Relaxed structures from a DFT study of these cases:
- an S vacancy with added 2 F near the interface of amorphous SiO2 on monolayer MoS2
- an S vacancy near the interface of amorphous SiO2 on monolayer MoS2

They can include metastable forms and reference structures, such as a clean host or a free molecule. Learned potentials proposed many of the starting structures, and made any amorphous part.

A periodic cell (F2H8Mo16O86S31Si41, charge +2), relaxed in r2SCAN+rVV10:
184
Lattice="12.6898 0 0 0 10.9897 0 0 0 22.2049" pbc="T T T"
S 5.867 2.681 1.485
S 9.04 2.678 1.465
S 7.46 5.444 1.475
S 10.652 5.407 1.499
S 4.275 5.479 1.505
S 12.215 8.125 1.524
S 5.857 8.228 1.497
S 9.035 8.177 1.481
S 7.426 10.917 1.49
S 10.616 10.897 1.492
S 12.251 2.635 1.621
S 1.153 5.409 1.557
S 2.685 8.205 1.558
S 1.084 10.953 1.648
S 4.25 10.976 1.557
S 2.608 2.644 1.752
Mo 7.468 1.768 3.027
Mo 5.886 4.537 3.026
Mo 9.039 4.508 3.027
Mo 10.602 7.243 3.047
Mo 7.449 7.276 3.027
Mo 9.017 9.995 3.037
Mo 10.564 1.748 3.054
Mo 4.364 1.825 3.098
Mo 12.195 4.503 3.102
Mo 2.784 4.574 3.105
Mo 1.113 7.229 3.1
Mo 4.309 7.306 3.073
Mo 12.16 9.933 3.077
Mo 2.679 10.003 3.14
Mo 5.841 10.049 3.079
Mo 1.013 1.709 3.346
F 3.322 3.054 4.393
S 4.274 0.008 4.65
S 5.965 2.716 4.601
S 9.006 2.686 4.6
S 11.988 2.718 4.645
S 7.466 5.444 4.58
S 10.585 5.433 4.608
S 4.365 5.504 4.617
S 12.169 8.108 4.634
S 5.898 8.213 4.613
S 9.016 8.171 4.592
S 7.457 10.938 4.604
S 10.569 10.888 4.604
S 1.143 5.385 4.652
S 2.711 8.156 4.654
S 1.005 10.712 4.683
F 1.627 2.057 5.172
O 11.019 1.482 7.096
O 4.481 9.484 7.325
H 10.662 0.69 7.513
H 4.245 8.568 7.493
O 9.502 9.111 7.634
O 10.883 4.06 7.665
H 10.073 8.324 7.686
O 0.531 2.819 7.924
O 11.04 6.741 7.876
O 7.049 9.887 7.949
H 11.939 7.062 8.002
Si 11.595 2.659 8.065
Si 5.514 10.114 8.43
O 5.148 0.687 8.587
Si 10.747 5.331 8.683
Si 8.268 9.104 8.695
O 2.996 2.185 8.841
O 7.86 7.594 9.102
Si 1.448 2.378 9.21
O 9.223 5.37 9.194
O 5.42 3.139 9.427
Si 4.46 1.85 9.477
O 6.513 5.422 9.49
O 11.276 2.294 9.621
O 0.802 0.955 9.724
O 11.906 5.16 9.787
Si 7.921 6.148 9.801
O 5.397 9.334 9.828
O 8.637 9.873 10.056
Si 5.443 4.506 10.292
O 3.95 5.114 10.266
Si 12.031 1.103 10.447
O 1.215 3.485 10.386
O 1.56 6.081 10.442
O 11.079 10.788 10.366
Si 0.497 4.895 10.741
O 3.632 7.637 10.659
O 4.327 1.51 11.049
Si 9.583 10.732 11.016
O 8.998 1.261 11.112
Si 3.053 6.198 11.052
Si 4.431 8.954 11.059
O 3.345 10.126 11.298
O 8.036 6.105 11.411
O 5.784 4.368 11.874
O 12.331 1.491 11.988
O 10.479 5.993 12.007
Si 3.644 0.508 12.116
O 9.041 3.686 12.177
O 0.103 5.017 12.318
O 6.883 2.147 12.431
Si 8.507 2.164 12.372
Si 9.058 5.308 12.375
O 5.376 8.77 12.361
O 0.639 10.102 12.507
O 9.622 10.101 12.512
O 2.266 1.174 12.619
O 3.037 5.992 12.665
O 12.44 7.635 12.768
Si 0.744 0.695 12.875
Si 11.798 6.161 12.929
Si 5.969 3.312 13.082
O 4.673 0.108 13.307
Si 0.605 8.805 13.472
Si 5.697 9.853 13.537
O 7.216 10.365 13.509
O 8.997 1.35 13.706
O 4.557 2.82 13.72
O 2.129 8.263 13.691
Si 8.773 10.718 13.768
O 8.781 5.619 13.925
Si 2.691 6.777 14.042
O 0.38 0.917 14.424
O 6.794 3.918 14.35
O 11.321 6.019 14.472
O 1.508 6.059 14.917
O 4.055 6.868 14.926
O 12.668 9.323 14.893
O 5.46 9.136 14.954
Si 9.815 6.056 15.085
Si 3.974 2.884 15.24
O 9.286 10.094 15.152
O 2.765 3.923 15.292
O 9.239 7.485 15.571
Si 0.181 10.785 15.576
O 3.442 1.441 15.729
Si 4.741 8.003 15.847
Si 6.693 3.683 15.951
Si 1.716 4.891 16.025
O 5.126 3.411 16.265
O 9.834 5.002 16.311
Si 9.174 8.935 16.266
O 7.55 2.375 16.422
O 11.644 0.288 16.469
O 0.432 3.995 16.499
O 1.51 10.767 16.494
O 3.589 8.737 16.721
O 7.277 4.932 16.819
O 5.854 7.443 16.909
Si 2.574 0.892 16.975
O 7.797 9.186 17.113
O 10.462 8.963 17.239
O 2.311 5.554 17.397
Si 8.761 4.93 17.516
O 9.522 1.133 17.67
O 1.818 2.107 17.729
Si 11.093 0.875 17.858
Si 8.279 2.13 17.859
Si 0.533 3.099 17.871
O 3.554 0.131 18.014
Si 6.601 8.459 17.954
Si 3.782 9.52 18.124
O 11.9 2.239 18.22
O 8.867 3.564 18.379
O 9.084 6.179 18.471
O 5.37 9.377 18.545
H 6.619 0.899 18.74
Si 11.098 9.121 18.707
O 12.608 8.518 18.757
O 7.238 1.594 18.979
Si 2.012 5.305 18.983
O 11.25 10.721 19.023
O 0.873 4.134 19.08
O 2.646 8.925 19.12
H 3.964 4.289 19.313
O 7.343 7.869 19.276
Si 8.824 7.28 19.618
Si 1.268 8.228 19.627
O 1.468 6.633 19.724
O 10.038 8.366 19.705
O 3.374 4.897 19.767
H 8.242 5.793 21.132
O 8.793 6.58 21.091
O 1.002 8.78 21.151
H 0.872 9.733 21.194

A periodic cell (F2H8Mo16O86S31Si41, charge +2), relaxed in r2SCAN+rVV10:
184
Lattice="12.6898 0 0 0 10.9897 0 0 0 22.2049" pbc="T T T"
S 0.904 0.034 1.493
S 4.13 0.04 1.494
S 7.282 0.067 1.516
S 10.423 0.06 1.501
S 10.451 5.496 1.535
S 2.529 8.259 1.496
S 5.713 8.274 1.484
S 8.856 8.279 1.493
S 11.997 8.262 1.483
S 5.658 2.77 1.581
S 8.856 2.771 1.552
S 12.062 2.768 1.56
S 0.977 5.511 1.633
S 4.063 5.512 1.645
S 7.257 5.49 1.552
S 2.518 2.878 1.759
Mo 2.517 10.095 3.025
Mo 11.994 10.091 3.033
Mo 0.92 1.77 3.101
Mo 4.106 1.769 3.111
Mo 7.257 1.873 3.113
Mo 10.462 1.868 3.099
Mo 5.691 4.621 3.146
Mo 8.862 4.591 3.097
Mo 12.025 4.63 3.121
Mo 0.896 7.416 3.055
Mo 4.139 7.413 3.074
Mo 7.285 7.361 3.051
Mo 10.427 7.354 3.052
Mo 5.715 10.095 3.05
Mo 8.854 10.104 3.054
Mo 2.517 4.722 3.353
F 2.508 2.053 4.396
S 7.283 0.018 4.628
S 10.432 0.012 4.604
S 12.079 2.767 4.635
S 7.305 5.546 4.647
S 10.421 5.542 4.64
S 2.513 8.312 4.609
S 5.743 8.301 4.615
S 8.857 8.275 4.606
S 11.984 8.303 4.608
S 0.889 10.93 4.599
S 4.129 10.933 4.605
S 5.641 2.757 4.673
S 8.87 2.769 4.658
S 0.789 5.711 4.671
S 4.24 5.709 4.689
F 2.518 4.017 5.189
O 11.124 1.442 7.076
O 4.535 9.498 7.318
H 10.742 0.661 7.493
H 4.279 8.583 7.464
O 9.578 9.076 7.63
O 10.97 4.024 7.658
H 10.152 8.291 7.686
O 0.621 2.771 7.916
O 11.121 6.704 7.894
O 7.115 9.834 7.939
H 12.018 7.025 8.036
Si 11.683 2.621 8.053
Si 5.585 10.081 8.432
O 5.247 0.656 8.617
Si 10.822 5.287 8.686
Si 8.341 9.064 8.688
O 3.076 2.135 8.85
O 7.947 7.553 9.099
Si 1.527 2.332 9.213
O 9.294 5.32 9.189
O 5.492 3.112 9.436
Si 4.541 1.819 9.493
O 6.584 5.392 9.494
O 11.352 2.25 9.604
O 0.875 0.91 9.721
O 11.97 5.104 9.798
Si 7.998 6.107 9.8
O 5.457 9.274 9.812
O 8.699 9.843 10.046
Si 5.513 4.48 10.298
O 4.022 5.09 10.267
Si 12.101 1.06 10.438
O 1.286 3.438 10.388
O 1.622 6.034 10.445
O 11.144 10.749 10.359
Si 0.564 4.845 10.749
O 3.672 7.611 10.668
Si 9.647 10.697 11.008
O 9.065 1.228 11.105
O 4.402 1.491 11.067
Si 3.113 6.163 11.054
Si 4.49 8.92 11.052
O 3.419 10.107 11.283
O 8.113 6.067 11.41
O 5.851 4.341 11.881
O 12.397 1.448 11.98
O 10.552 5.954 12.011
Si 3.712 0.478 12.12
O 9.113 3.648 12.174
O 0.171 4.969 12.326
O 6.95 2.117 12.427
Si 8.573 2.129 12.367
Si 9.131 5.268 12.377
O 5.437 8.736 12.353
O 0.71 10.06 12.505
O 9.682 10.064 12.503
O 2.329 1.138 12.62
O 3.098 5.949 12.665
O 12.516 7.591 12.767
Si 0.808 0.654 12.871
Si 11.87 6.119 12.935
Si 6.036 3.279 13.085
O 4.731 0.067 13.314
Si 0.676 8.764 13.471
Si 5.757 9.813 13.535
O 7.276 10.329 13.502
O 9.061 1.311 13.699
O 4.626 2.785 13.726
O 2.199 8.222 13.694
Si 8.833 10.68 13.759
O 8.852 5.573 13.928
Si 2.755 6.733 14.043
O 0.437 0.876 14.419
O 6.864 3.879 14.354
O 11.387 5.988 14.478
O 1.571 6.016 14.917
O 4.12 6.82 14.926
O 5.525 9.088 14.948
O 0.045 9.282 14.889
Si 9.88 6.021 15.089
O 9.343 10.056 15.143
Si 4.045 2.847 15.246
O 2.838 3.887 15.304
O 9.29 7.447 15.567
Si 0.246 10.744 15.572
O 3.511 1.403 15.733
Si 4.804 7.959 15.844
Si 6.766 3.639 15.955
Si 1.78 4.851 16.03
O 5.199 3.367 16.271
O 9.905 4.976 16.323
Si 9.222 8.899 16.258
O 7.624 2.33 16.418
O 11.71 0.241 16.469
O 0.498 3.95 16.5
O 1.577 10.729 16.486
O 3.65 8.695 16.715
O 7.349 4.885 16.827
O 5.915 7.398 16.907
Si 2.64 0.851 16.976
O 7.844 9.154 17.101
O 10.505 8.927 17.234
O 2.365 5.52 17.402
Si 8.831 4.884 17.528
O 9.588 1.077 17.675
O 1.883 2.064 17.732
Si 11.161 0.826 17.86
Si 8.349 2.081 17.857
Si 0.597 3.055 17.872
O 3.613 0.084 18.015
Si 6.658 8.418 17.95
Si 3.838 9.472 18.122
O 11.967 2.19 18.22
O 8.944 3.51 18.376
O 9.145 6.121 18.502
O 5.424 9.328 18.547
H 6.673 0.864 18.729
O 12.664 8.461 18.714
Si 11.155 9.071 18.695
O 7.302 1.549 18.973
Si 2.068 5.267 18.989
O 11.323 10.668 19.023
O 0.934 4.091 19.082
O 2.699 8.874 19.113
H 4.018 4.247 19.326
O 7.408 7.833 19.267
Si 8.882 7.24 19.63
Si 1.312 8.185 19.608
O 1.521 6.593 19.732
O 10.107 8.316 19.704
O 3.431 4.863 19.773
O 8.828 6.575 21.119
O 1.001 8.762 21.115
H 0.717 9.682 21.119
H 8.236 5.819 21.182

A periodic cell (F2H8Mo16O86S31Si41, charge +2), relaxed in r2SCAN+rVV10:
184
Lattice="12.6898 0 0 0 10.9897 0 0 0 22.2049" pbc="T T T"
S 5.838 2.676 1.482
S 9.012 2.673 1.462
S 7.432 5.44 1.471
S 10.623 5.403 1.496
S 4.246 5.474 1.502
S 12.187 8.121 1.521
S 5.829 8.223 1.494
S 9.007 8.173 1.479
S 7.398 10.913 1.488
S 10.587 10.892 1.49
S 12.222 2.631 1.618
S 1.125 5.405 1.554
S 2.656 8.2 1.556
S 1.055 10.948 1.646
S 4.222 10.971 1.554
S 2.579 2.639 1.749
Mo 7.439 1.763 3.025
Mo 5.857 4.532 3.022
Mo 9.011 4.503 3.024
Mo 10.574 7.239 3.045
Mo 7.42 7.272 3.025
Mo 8.988 9.99 3.036
Mo 10.536 1.743 3.052
Mo 4.335 1.82 3.095
Mo 12.167 4.499 3.098
Mo 2.756 4.569 3.102
Mo 1.085 7.225 3.097
Mo 4.281 7.302 3.07
Mo 12.131 9.929 3.075
Mo 2.65 9.998 3.138
Mo 5.812 10.044 3.077
Mo 0.985 1.704 3.343
F 3.293 3.049 4.39
S 4.245 0.003 4.647
S 5.936 2.712 4.598
S 8.977 2.682 4.597
S 11.959 2.714 4.642
S 1.114 5.38 4.649
S 7.438 5.439 4.577
S 10.557 5.428 4.605
S 4.337 5.499 4.614
S 12.141 8.104 4.631
S 5.87 8.208 4.61
S 8.988 8.166 4.59
S 7.428 10.934 4.602
S 10.54 10.884 4.602
S 2.683 8.151 4.652
S 0.976 10.707 4.68
F 1.598 2.053 5.169
O 11.032 1.479 7.097
O 4.492 9.487 7.327
H 10.671 0.688 7.514
H 4.255 8.57 7.495
O 9.512 9.111 7.632
O 10.893 4.058 7.665
H 10.083 8.324 7.684
O 0.541 2.818 7.925
O 11.05 6.739 7.872
H 11.949 7.06 7.997
O 7.06 9.888 7.951
Si 11.606 2.657 8.065
Si 5.525 10.116 8.432
O 5.159 0.689 8.588
Si 10.758 5.331 8.682
Si 8.28 9.104 8.695
O 3.007 2.187 8.842
O 7.872 7.595 9.102
Si 1.459 2.379 9.211
O 9.233 5.37 9.193
O 5.431 3.141 9.428
Si 4.47 1.852 9.478
O 6.523 5.424 9.49
O 11.287 2.294 9.621
O 0.814 0.956 9.727
O 11.916 5.161 9.786
Si 7.932 6.149 9.8
O 5.408 9.337 9.83
O 8.651 9.873 10.056
Si 5.454 4.508 10.293
O 3.961 5.116 10.267
Si 12.043 1.105 10.449
O 1.225 3.487 10.385
O 1.571 6.083 10.442
O 11.091 10.789 10.369
Si 0.508 4.897 10.741
O 3.642 7.639 10.66
O 4.338 1.512 11.05
Si 9.594 10.733 11.017
O 9.009 1.262 11.112
Si 3.064 6.2 11.052
Si 4.441 8.956 11.06
O 3.356 10.128 11.299
O 8.047 6.106 11.41
O 5.795 4.37 11.875
O 12.342 1.494 11.99
O 10.49 5.995 12.007
Si 3.655 0.51 12.118
O 9.052 3.687 12.177
O 0.113 5.019 12.317
O 6.894 2.149 12.431
Si 8.518 2.166 12.372
Si 9.069 5.309 12.375
O 5.386 8.772 12.363
O 0.65 10.104 12.508
O 9.632 10.102 12.513
O 2.277 1.176 12.621
O 3.047 5.994 12.665
O 12.451 7.638 12.767
Si 0.754 0.697 12.877
Si 11.809 6.163 12.928
Si 5.98 3.314 13.083
O 4.684 0.11 13.308
Si 0.616 8.807 13.473
Si 5.706 9.855 13.539
O 7.226 10.367 13.511
O 9.007 1.351 13.706
O 4.568 2.822 13.721
O 2.14 8.264 13.692
Si 8.783 10.72 13.769
O 8.792 5.621 13.925
Si 2.701 6.779 14.043
O 0.39 0.919 14.426
O 6.806 3.919 14.351
O 11.332 6.022 14.472
O 1.518 6.061 14.917
O 4.065 6.869 14.927
O 12.679 9.325 14.893
O 5.469 9.138 14.956
Si 9.826 6.059 15.084
Si 3.986 2.886 15.241
O 9.296 10.097 15.153
O 2.777 3.924 15.293
O 9.249 7.487 15.57
Si 0.192 10.787 15.577
O 3.454 1.443 15.73
Si 4.751 8.004 15.849
Si 6.705 3.684 15.951
Si 1.727 4.892 16.026
O 5.138 3.413 16.265
O 9.846 5.005 16.311
Si 9.184 8.937 16.267
O 7.561 2.377 16.422
O 11.655 0.288 16.471
O 0.443 3.996 16.5
O 1.522 10.768 16.494
O 3.598 8.737 16.723
O 7.289 4.934 16.818
O 5.864 7.444 16.91
Si 2.586 0.893 16.976
O 7.806 9.187 17.113
O 10.471 8.965 17.24
O 2.321 5.556 17.398
Si 8.772 4.932 17.516
O 9.533 1.135 17.671
O 1.829 2.108 17.73
Si 11.104 0.876 17.86
Si 8.291 2.133 17.86
Si 0.544 3.1 17.872
O 3.564 0.132 18.015
Si 6.61 8.459 17.956
Si 3.792 9.521 18.126
O 11.912 2.24 18.221
O 8.879 3.566 18.379
O 9.095 6.182 18.471
O 5.38 9.377 18.547
H 6.628 0.905 18.742
Si 11.107 9.122 18.708
O 12.618 8.52 18.755
O 7.25 1.598 18.981
Si 2.022 5.308 18.985
O 11.26 10.722 19.024
O 0.884 4.136 19.081
O 2.655 8.927 19.122
H 3.974 4.293 19.315
O 7.353 7.87 19.277
Si 8.835 7.28 19.619
Si 1.276 8.23 19.627
O 1.477 6.635 19.725
O 10.049 8.366 19.707
O 3.384 4.9 19.769
H 8.252 5.793 21.131
O 8.804 6.58 21.091
O 1.006 8.783 21.15
H 0.866 9.733 21.192

A periodic cell (F2H8Mo16O86S31Si41, charge +2), relaxed in r2SCAN+rVV10:
184
Lattice="12.6898 0 0 0 10.9897 0 0 0 22.2049" pbc="T T T"
S 0.691 0.192 1.502
S 3.917 0.191 1.539
S 7.078 0.173 1.535
S 10.235 0.166 1.529
S 5.493 2.913 1.5
S 8.653 2.908 1.53
S 11.817 2.905 1.493
S 2.291 2.959 1.456
S 0.738 5.707 1.491
S 3.878 5.705 1.505
S 7.067 5.658 1.523
S 10.247 5.668 1.518
S 2.321 8.424 1.538
S 5.483 8.418 1.527
S 8.658 8.418 1.522
S 11.825 8.423 1.531
Mo 0.726 2.027 3.026
Mo 3.876 2.086 3.022
Mo 2.299 4.773 3.027
Mo 7.06 2.005 3.096
Mo 10.246 2 3.087
Mo 5.462 4.745 3.064
Mo 8.663 4.743 3.079
Mo 11.85 4.751 3.051
Mo 0.729 7.509 3.087
Mo 3.898 7.514 3.1
Mo 7.07 7.492 3.073
Mo 10.243 7.497 3.083
Mo 5.526 10.232 3.108
Mo 8.657 10.242 3.092
Mo 2.269 10.265 3.078
Mo 11.823 10.258 3.092
F 2.304 2.959 4.256
S 3.883 0.236 4.448
S 0.711 0.241 4.63
S 10.232 0.167 4.64
S 5.439 2.935 4.634
S 8.662 2.921 4.649
S 11.87 2.933 4.599
S 0.74 5.648 4.619
S 3.863 5.647 4.621
S 7.061 5.653 4.627
S 10.26 5.654 4.63
S 8.653 8.398 4.642
S 11.823 8.417 4.648
S 7.095 0.18 4.668
S 2.301 8.434 4.653
S 5.507 8.39 4.651
F 3.787 0.425 6.013
O 11.249 1.426 7.061
H 10.821 0.665 7.469
O 4.563 9.305 7.518
O 9.626 9.005 7.605
O 11.059 4.011 7.662
H 10.21 8.227 7.664
H 4.38 8.383 7.725
O 0.715 2.767 7.916
O 11.196 6.689 7.911
Si 11.775 2.61 8.048
O 7.166 9.769 7.954
H 12.087 7.025 8.059
Si 5.657 10.005 8.51
O 5.284 0.585 8.594
Si 10.908 5.268 8.696
Si 8.41 9.004 8.683
O 3.155 2.112 8.835
O 8.006 7.501 9.115
Si 1.611 2.315 9.217
O 9.383 5.285 9.207
O 5.579 3.037 9.446
Si 4.609 1.755 9.487
O 6.672 5.32 9.494
O 11.435 2.229 9.595
O 0.955 0.893 9.718
O 12.066 5.09 9.8
Si 8.075 6.055 9.811
O 5.627 9.318 9.962
O 8.796 9.795 10.025
Si 5.597 4.413 10.297
O 4.103 5.022 10.257
Si 12.178 1.038 10.433
O 1.377 3.421 10.392
O 1.723 6.017 10.44
O 11.225 10.725 10.357
O 3.83 7.55 10.617
Si 0.659 4.832 10.751
Si 3.222 6.126 11.036
Si 9.724 10.655 10.998
O 9.131 1.181 11.094
O 4.45 1.41 11.052
Si 4.588 8.866 11.109
O 3.475 10.019 11.326
O 8.182 6.017 11.422
O 5.925 4.288 11.882
O 12.472 1.428 11.975
O 10.624 5.887 12.017
Si 3.772 0.413 12.127
O 9.171 3.594 12.173
O 0.265 4.954 12.327
O 7.01 2.059 12.419
Si 8.634 2.074 12.359
Si 9.199 5.212 12.385
O 5.463 8.643 12.451
O 0.755 10.028 12.5
O 9.745 10.017 12.491
O 2.396 1.086 12.627
O 3.202 5.938 12.65
O 12.559 7.562 12.763
Si 0.868 0.62 12.871
Si 11.938 6.08 12.939
Si 6.106 3.225 13.085
O 4.807 0.029 13.317
Si 0.727 8.73 13.465
O 7.338 10.258 13.513
Si 5.812 9.767 13.581
O 9.118 1.256 13.691
O 4.692 2.739 13.721
O 2.252 8.188 13.679
Si 8.895 10.625 13.752
O 8.928 5.512 13.938
Si 2.827 6.708 14.03
O 0.492 0.842 14.417
O 6.938 3.821 14.352
O 11.458 5.948 14.483
O 1.645 5.974 14.893
O 4.182 6.806 14.925
O 0.104 9.246 14.886
O 5.564 9.097 15.018
Si 9.951 5.977 15.097
O 9.416 10.009 15.134
Si 4.111 2.804 15.242
O 2.901 3.842 15.29
O 9.35 7.404 15.562
Si 0.305 10.708 15.569
O 3.58 1.361 15.731
Si 4.848 7.929 15.873
Si 6.833 3.595 15.954
Si 1.846 4.812 16.011
O 5.264 3.332 16.265
O 9.979 4.945 16.342
Si 9.28 8.857 16.251
O 7.684 2.284 16.426
O 11.769 0.202 16.466
O 0.561 3.915 16.482
O 1.638 10.693 16.478
O 7.419 4.844 16.82
O 3.682 8.632 16.755
O 5.966 7.36 16.924
Si 2.701 0.814 16.971
O 7.899 9.117 17.087
O 10.561 8.889 17.228
O 2.432 5.482 17.382
Si 8.894 4.848 17.537
O 9.65 1.037 17.682
O 1.944 2.032 17.718
Si 11.224 0.788 17.859
Si 8.411 2.041 17.865
Si 0.657 3.022 17.857
Si 6.715 8.392 17.95
O 3.667 0.049 18.017
Si 3.888 9.438 18.145
O 12.029 2.156 18.21
O 9.005 3.471 18.38
O 9.191 6.084 18.517
O 5.481 9.302 18.549
H 6.738 0.822 18.74
O 0.042 8.422 18.681
Si 11.222 9.03 18.683
O 7.366 1.509 18.983
Si 2.133 5.232 18.969
O 11.392 10.627 19.018
O 0.994 4.06 19.064
O 2.754 8.861 19.154
H 4.082 4.21 19.301
O 7.471 7.82 19.266
Si 8.939 7.218 19.634
Si 1.36 8.149 19.605
O 1.59 6.559 19.711
O 10.182 8.273 19.698
O 3.494 4.822 19.753
O 8.861 6.586 21.133
O 0.994 8.695 21.107
H 0.667 9.6 21.121
H 8.174 5.922 21.239

A periodic cell (F2H8Mo16O86S31Si41, charge +1, net moment 1 μB), relaxed in r2SCAN+rVV10:
184
Lattice="12.6898 0 0 0 10.9897 0 0 0 22.2049" pbc="T T T"
S 2.459 2.73 1.416
S 5.652 2.701 1.449
S 11.973 2.703 1.443
S 0.9 5.491 1.445
S 4.068 10.971 1.438
S 8.808 2.71 1.483
S 4.028 5.487 1.46
S 7.218 5.459 1.479
S 10.397 5.469 1.469
S 2.476 8.215 1.479
S 5.63 8.217 1.478
S 8.809 8.227 1.487
S 11.97 8.215 1.48
S 0.848 10.977 1.45
S 7.221 10.959 1.493
S 10.38 10.956 1.482
Mo 0.878 1.821 2.977
Mo 4.04 1.815 2.956
Mo 10.403 1.802 3.037
Mo 2.46 4.547 2.985
Mo 5.616 4.541 3.02
Mo 8.815 4.543 3.031
Mo 12.003 4.547 2.999
Mo 0.881 7.306 3.028
Mo 4.047 7.303 3.046
Mo 7.222 7.301 3.028
Mo 10.394 7.297 3.036
Mo 5.629 10.049 3.038
Mo 2.455 10.072 3
Mo 11.976 10.05 3.034
Mo 7.222 1.807 3.054
Mo 8.801 10.042 3.051
F 2.429 2.742 4.223
S 4.021 0.022 4.541
S 5.611 2.731 4.541
S 0.887 0.02 4.56
S 8.827 2.72 4.6
S 12.026 2.731 4.55
S 0.897 5.446 4.564
S 4.014 5.442 4.577
S 7.214 5.465 4.578
S 10.414 5.453 4.577
S 2.459 8.248 4.583
S 5.64 8.213 4.593
S 8.803 8.201 4.599
S 11.982 8.216 4.593
S 7.209 10.953 4.612
S 10.391 10.956 4.589
F 6.101 3.028 6.167
O 11.2 1.39 7.077
O 4.658 9.641 7.201
H 3.737 9.908 7.263
H 10.736 0.633 7.451
O 10.992 3.984 7.663
H 12.014 6.878 7.715
H 10.199 8.361 7.695
O 9.646 9.16 7.697
O 0.653 2.751 7.937
O 11.088 6.669 7.875
Si 11.71 2.585 8.044
O 7.143 9.839 7.964
Si 5.618 10.103 8.43
Si 10.832 5.256 8.673
Si 8.379 9.086 8.708
O 5.309 0.657 8.801
O 3.096 2.098 8.893
O 8.023 7.56 9.091
Si 1.543 2.313 9.239
O 9.314 5.294 9.208
O 5.479 3.172 9.458
O 6.606 5.429 9.5
Si 4.565 1.86 9.568
O 11.37 2.227 9.603
O 0.891 0.889 9.748
O 5.402 9.185 9.735
O 11.974 5.073 9.798
Si 8.033 6.118 9.79
O 8.678 9.854 10.094
Si 5.523 4.544 10.307
O 4.051 5.195 10.279
Si 12.107 1.044 10.445
O 1.303 3.424 10.411
O 11.146 10.734 10.387
O 1.612 6.023 10.456
Si 0.562 4.829 10.752
O 3.551 7.697 10.781
Si 4.476 8.965 11.027
Si 9.648 10.705 11.032
O 9.082 1.243 11.126
Si 3.088 6.202 11.082
O 4.403 1.627 11.161
O 3.477 10.22 11.235
O 8.132 6.089 11.406
O 5.853 4.385 11.895
O 12.398 1.443 11.988
O 10.568 5.982 12.011
Si 3.729 0.546 12.152
O 9.136 3.67 12.18
O 0.168 4.959 12.333
O 5.455 8.8 12.311
O 6.963 2.155 12.427
Si 8.587 2.155 12.375
Si 9.148 5.293 12.37
O 0.739 10.065 12.519
O 9.687 10.087 12.535
O 2.329 1.159 12.662
O 3.073 5.937 12.689
O 12.55 7.591 12.772
Si 0.81 0.661 12.885
Si 11.885 6.126 12.935
Si 6.041 3.313 13.086
O 4.726 0.088 13.348
Si 0.695 8.769 13.485
Si 5.762 9.835 13.527
O 7.275 10.369 13.516
O 9.063 1.343 13.717
O 4.637 2.808 13.738
O 2.216 8.23 13.725
Si 8.832 10.713 13.78
O 8.86 5.599 13.921
Si 2.754 6.732 14.063
O 0.417 0.882 14.427
O 6.868 3.906 14.361
O 11.395 6.007 14.477
O 1.567 6.029 14.945
O 4.125 6.811 14.937
O 5.54 9.068 14.92
O 0.047 9.286 14.896
Si 9.886 6.044 15.083
O 9.333 10.088 15.167
Si 4.052 2.867 15.256
O 2.835 3.896 15.306
O 9.297 7.473 15.556
Si 0.245 10.749 15.58
O 3.522 1.422 15.742
Si 4.813 7.961 15.838
Si 6.77 3.662 15.96
Si 1.781 4.855 16.047
O 5.203 3.394 16.279
O 9.907 4.994 16.311
Si 9.22 8.916 16.267
O 7.626 2.35 16.42
O 11.716 0.243 16.485
O 0.498 3.954 16.512
O 1.588 10.739 16.477
O 3.664 8.716 16.698
O 7.356 4.906 16.829
O 5.917 7.403 16.906
Si 2.646 0.861 16.978
O 7.838 9.16 17.106
O 10.501 8.943 17.24
O 2.379 5.509 17.419
Si 8.841 4.907 17.524
O 9.588 1.092 17.67
O 1.882 2.068 17.736
Si 11.158 0.831 17.872
Si 8.357 2.104 17.859
Si 0.597 3.059 17.886
O 3.619 0.092 18.014
Si 6.656 8.419 17.957
Si 3.839 9.479 18.117
O 11.965 2.196 18.227
O 8.961 3.531 18.366
O 9.159 6.154 18.478
O 5.422 9.331 18.546
O 12.663 8.473 18.693
Si 11.154 9.078 18.704
H 6.71 0.866 18.768
O 7.311 1.586 18.98
Si 2.066 5.272 19.007
O 11.312 10.676 19.032
O 0.936 4.091 19.093
O 2.692 8.88 19.091
O 7.403 7.829 19.268
H 3.987 4.213 19.416
Si 8.882 7.242 19.636
Si 1.303 8.199 19.603
O 1.504 6.606 19.713
O 10.107 8.318 19.703
O 3.42 4.882 19.807
O 8.834 6.572 21.108
O 0.995 8.76 21.101
H 0.881 9.711 21.188
H 8.101 5.977 21.288
